Relaxed structures from a DFT study of the Sc vacancy on Al/Sc-terminated L12 Al3Sc(100)

They can include metastable forms and reference structures, such as a clean host or a free molecule. Learned potentials proposed many of the starting structures, and made any amorphous part.

A slab (Al56Sc23), relaxed in r2SCAN with the first 32 atoms held:
79
Lattice="8.1733 -8.1733 0 8.1733 8.1733 0 0 0 23" pbc="T T F"
Al 6.13 -6.13 6.5
Sc 4.087 -4.087 6.5
Sc 8.173 -4.087 6.5
Al 2.043 -2.043 6.5
Al 6.13 -2.043 6.5
Al 10.217 -2.043 6.5
Sc 0 0 6.5
Sc 4.087 0 6.5
Sc 8.173 0 6.5
Sc 12.26 0 6.5
Al 2.043 2.043 6.5
Al 6.13 2.043 6.5
Al 10.217 2.043 6.5
Sc 4.087 4.087 6.5
Sc 8.173 4.087 6.5
Al 6.13 6.13 6.5
Al 8.173 -6.13 8.543
Al 6.13 -4.087 8.543
Al 10.217 -4.087 8.543
Al 4.087 -2.043 8.543
Al 8.173 -2.043 8.543
Al 12.26 -2.043 8.543
Al 2.043 0 8.543
Al 6.13 0 8.543
Al 10.217 0 8.543
Al 14.303 0 8.543
Al 4.087 2.043 8.543
Al 8.173 2.043 8.543
Al 12.26 2.043 8.543
Al 6.13 4.087 8.543
Al 10.217 4.087 8.543
Al 8.173 6.13 8.543
Al 6.136 -6.136 10.633
Sc 4.087 -4.087 10.614
Sc 8.173 -4.086 10.607
Al 2.037 -2.037 10.634
Al 6.126 -2.047 10.622
Al 10.22 -2.047 10.623
Sc 0 0 10.597
Sc 4.087 0 10.607
Sc 8.173 0 10.616
Sc 12.26 0 10.607
Al 2.037 2.037 10.634
Al 6.126 2.047 10.622
Al 10.22 2.047 10.623
Sc 4.086 4.087 10.614
Sc 8.173 4.086 10.607
Al 6.136 6.136 10.633
Al 6.133 -4.103 12.703
Al 10.213 -4.104 12.703
Al 4.07 -2.041 12.703
Al 8.173 -2.049 12.687
Al 12.277 -2.041 12.703
Al 6.124 0 12.687
Al 10.223 0 12.686
Al 4.069 2.04 12.703
Al 8.173 2.049 12.687
Al 12.277 2.04 12.702
Al 6.133 4.103 12.703
Al 10.214 4.104 12.703
Al 8.173 -6.172 12.751
Al 2.002 0 12.751
Al 14.345 0 12.751
Al 8.173 6.171 12.751
Al 6.127 -2.047 14.615
Al 10.22 -2.047 14.615
Al 6.127 2.046 14.615
Al 10.22 2.047 14.615
Al 6.173 -6.173 14.655
Al 1.999 -2 14.655
Sc 8.174 0 14.745
Al 1.999 1.999 14.656
Al 6.174 6.174 14.656
Sc 4.087 -4.087 14.777
Sc 8.173 -4.068 14.774
Sc 4.105 0 14.774
Sc 12.243 0 14.773
Sc 4.086 4.087 14.776
Sc 8.173 4.068 14.774

A slab (Al56Sc23), relaxed in r2SCAN with the first 32 atoms held:
79
Lattice="8.1733 -8.1733 0 8.1733 8.1733 0 0 0 23" pbc="T T F"
Al 6.13 -6.13 6.5
Sc 4.087 -4.087 6.5
Sc 8.173 -4.087 6.5
Al 2.043 -2.043 6.5
Al 6.13 -2.043 6.5
Al 10.217 -2.043 6.5
Sc 0 0 6.5
Sc 4.087 0 6.5
Sc 8.173 0 6.5
Sc 12.26 0 6.5
Al 2.043 2.043 6.5
Al 6.13 2.043 6.5
Al 10.217 2.043 6.5
Sc 4.087 4.087 6.5
Sc 8.173 4.087 6.5
Al 6.13 6.13 6.5
Al 8.173 -6.13 8.543
Al 6.13 -4.087 8.543
Al 10.217 -4.087 8.543
Al 4.087 -2.043 8.543
Al 8.173 -2.043 8.543
Al 12.26 -2.043 8.543
Al 2.043 0 8.543
Al 6.13 0 8.543
Al 10.217 0 8.543
Al 14.303 0 8.543
Al 4.087 2.043 8.543
Al 8.173 2.043 8.543
Al 12.26 2.043 8.543
Al 6.13 4.087 8.543
Al 10.217 4.087 8.543
Al 8.173 6.13 8.543
Al 6.147 -6.126 10.643
Sc 4.093 -4.089 10.617
Sc 8.183 -4.091 10.62
Sc 12.248 -4.087 10.624
Al 10.214 -2.051 10.637
Al 2.048 -2.03 10.638
Al 6.125 -2.043 10.63
Sc 4.091 0.003 10.568
Sc 8.174 0.005 10.613
Sc 12.261 0.006 10.61
Sc 16.338 -0.001 10.57
Al 2.042 2.034 10.631
Al 6.112 2.043 10.643
Al 10.219 2.053 10.636
Sc 8.172 4.08 10.612
Al 6.129 6.124 10.625
Al 6.138 -4.077 12.711
Al 4.084 -1.986 12.727
Al 8.154 -2.031 12.696
Al 12.268 -2.035 12.685
Al 2.054 -0.003 12.689
Al 6.073 0.016 12.73
Al 10.218 0.023 12.682
Al 14.314 0.019 12.684
Al 8.147 2.051 12.706
Al 12.28 2.057 12.695
Al 6.123 4.072 12.705
Al 10.225 4.126 12.705
Al 8.191 6.113 12.67
Al 8.243 -6.16 12.79
Al 10.212 -4.183 12.795
Al 4.034 1.998 12.772
Al 10.22 -2.026 14.613
Al 14.315 -2.023 14.625
Al 6.041 -1.938 14.647
Al 10.216 2.067 14.601
Al 6.245 -6.17 14.689
Al 2.107 -1.893 14.688
Al 6.003 1.978 14.699
Al 8.1 7.978 14.695
Sc 4.104 -4.097 14.774
Sc 8.121 -3.964 14.807
Sc 12.296 -4.009 14.774
Sc 8.188 0.019 14.759
Sc 12.252 0.026 14.754
Sc 8.176 4.09 14.776
Sc 2.091 1.667 15.009

A slab (Al56Sc23), relaxed in r2SCAN with the first 32 atoms held:
79
Lattice="8.1733 -8.1733 0 8.1733 8.1733 0 0 0 23" pbc="T T F"
Al 6.13 -6.13 6.5
Sc 4.087 -4.087 6.5
Sc 8.173 -4.087 6.5
Al 2.043 -2.043 6.5
Al 6.13 -2.043 6.5
Al 10.217 -2.043 6.5
Sc 0 0 6.5
Sc 4.087 0 6.5
Sc 8.173 0 6.5
Sc 12.26 0 6.5
Al 2.043 2.043 6.5
Al 6.13 2.043 6.5
Al 10.217 2.043 6.5
Sc 4.087 4.087 6.5
Sc 8.173 4.087 6.5
Al 6.13 6.13 6.5
Al 8.173 -6.13 8.543
Al 6.13 -4.087 8.543
Al 10.217 -4.087 8.543
Al 4.087 -2.043 8.543
Al 8.173 -2.043 8.543
Al 12.26 -2.043 8.543
Al 2.043 0 8.543
Al 6.13 0 8.543
Al 10.217 0 8.543
Al 14.303 0 8.543
Al 4.087 2.043 8.543
Al 8.173 2.043 8.543
Al 12.26 2.043 8.543
Al 6.13 4.087 8.543
Al 10.217 4.087 8.543
Al 8.173 6.13 8.543
Al 6.153 -6.124 10.624
Sc 8.187 -4.08 10.613
Sc 12.246 -4.08 10.613
Al 2.043 -2.042 10.643
Al 6.123 -2.049 10.629
Al 10.217 -2.041 10.627
Sc 0.01 -0.006 10.593
Sc 4.076 -0.006 10.594
Sc 8.169 0.007 10.61
Sc 12.264 0.007 10.61
Al 2.043 2.035 10.648
Al 6.107 2.049 10.624
Al 10.217 2.056 10.639
Sc 8.172 4.079 10.612
Sc 12.261 4.079 10.612
Al 6.137 6.124 10.629
Al 8.25 -6.105 12.747
Al 6.158 -4.098 12.673
Al 4.079 -2.09 12.678
Al 8.165 -2.021 12.678
Al 12.268 -2.021 12.678
Al 2.043 0.007 12.75
Al 6.122 0.022 12.667
Al 10.217 0.027 12.679
Al 14.311 0.022 12.667
Al 8.148 2.041 12.675
Al 12.285 2.04 12.675
Al 4.01 2.068 12.748
Al 6.102 4.075 12.673
Al 8.181 6.083 12.677
Al 10.216 -4.142 12.792
Al 10.217 4.136 12.751
Al 6.058 -1.986 14.632
Al 10.217 -2.003 14.622
Al 4.103 -0.132 14.57
Al 10.217 2.083 14.61
Al 6.201 6.186 14.632
Al 8.156 8.04 14.57
Al 6.311 -6.191 14.707
Sc 4.194 -4.184 14.74
Sc 8.178 0.038 14.743
Sc 12.255 0.038 14.743
Al 5.951 1.983 14.707
Sc 8.066 3.99 14.74
Sc 8.102 -3.934 14.782
Sc 12.331 -3.935 14.782
Sc 2.042 1.819 15.036

A slab (Al56Sc23), relaxed in r2SCAN with the first 32 atoms held:
79
Lattice="8.1733 -8.1733 0 8.1733 8.1733 0 0 0 23" pbc="T T F"
Al 6.13 -6.13 6.5
Sc 4.087 -4.087 6.5
Sc 8.173 -4.087 6.5
Al 2.043 -2.043 6.5
Al 6.13 -2.043 6.5
Al 10.217 -2.043 6.5
Sc 0 0 6.5
Sc 4.087 0 6.5
Sc 8.173 0 6.5
Sc 12.26 0 6.5
Al 2.043 2.043 6.5
Al 6.13 2.043 6.5
Al 10.217 2.043 6.5
Sc 4.087 4.087 6.5
Sc 8.173 4.087 6.5
Al 6.13 6.13 6.5
Al 8.173 -6.13 8.543
Al 6.13 -4.087 8.543
Al 10.217 -4.087 8.543
Al 4.087 -2.043 8.543
Al 8.173 -2.043 8.543
Al 12.26 -2.043 8.543
Al 2.043 0 8.543
Al 6.13 0 8.543
Al 10.217 0 8.543
Al 14.303 0 8.543
Al 4.087 2.043 8.543
Al 8.173 2.043 8.543
Al 12.26 2.043 8.543
Al 6.13 4.087 8.543
Al 10.217 4.087 8.543
Al 8.173 6.13 8.543
Al 6.137 -6.131 10.633
Sc 8.175 -4.09 10.611
Al 10.218 -2.053 10.633
Al 2.043 -2.037 10.633
Al 6.125 -2.048 10.62
Sc 0.007 0.006 10.604
Sc 4.083 0.003 10.611
Sc 8.174 0.001 10.617
Sc 12.258 -0.001 10.603
Al 2.044 2.045 10.616
Al 6.12 2.045 10.633
Al 10.22 2.047 10.623
Sc 4.083 4.084 10.631
Sc 8.172 4.085 10.604
Sc 12.258 4.084 10.619
Al 6.133 6.133 10.615
Al 8.179 -6.12 12.714
Al 6.123 -4.096 12.688
Al 10.219 -4.125 12.74
Al 4.077 -2.05 12.687
Al 8.172 -2.046 12.681
Al 12.281 -2.024 12.682
Al 2.052 0.005 12.714
Al 6.127 -0.001 12.681
Al 10.219 0.001 12.685
Al 14.292 0.008 12.686
Al 4.048 2.046 12.74
Al 8.174 2.046 12.685
Al 12.266 2.041 12.695
Al 6.148 4.107 12.683
Al 10.214 4.093 12.694
Al 8.182 6.118 12.685
Al 10.214 -2.072 14.62
Al 6.129 -2.044 14.629
Al 0.025 0.024 14.619
Al 6.101 2.041 14.62
Al 10.218 2.045 14.617
Al 6.186 -6.179 14.657
Sc 8.14 -4.058 14.736
Al 1.995 -1.988 14.656
Sc 4.115 -0.032 14.736
Sc 8.17 -0.003 14.74
Sc 4.168 4.168 14.74
Al 6.213 6.213 14.661
Sc 4.089 -4.085 14.764
Sc 12.232 -0.008 14.764
Sc 8.165 4.059 14.764
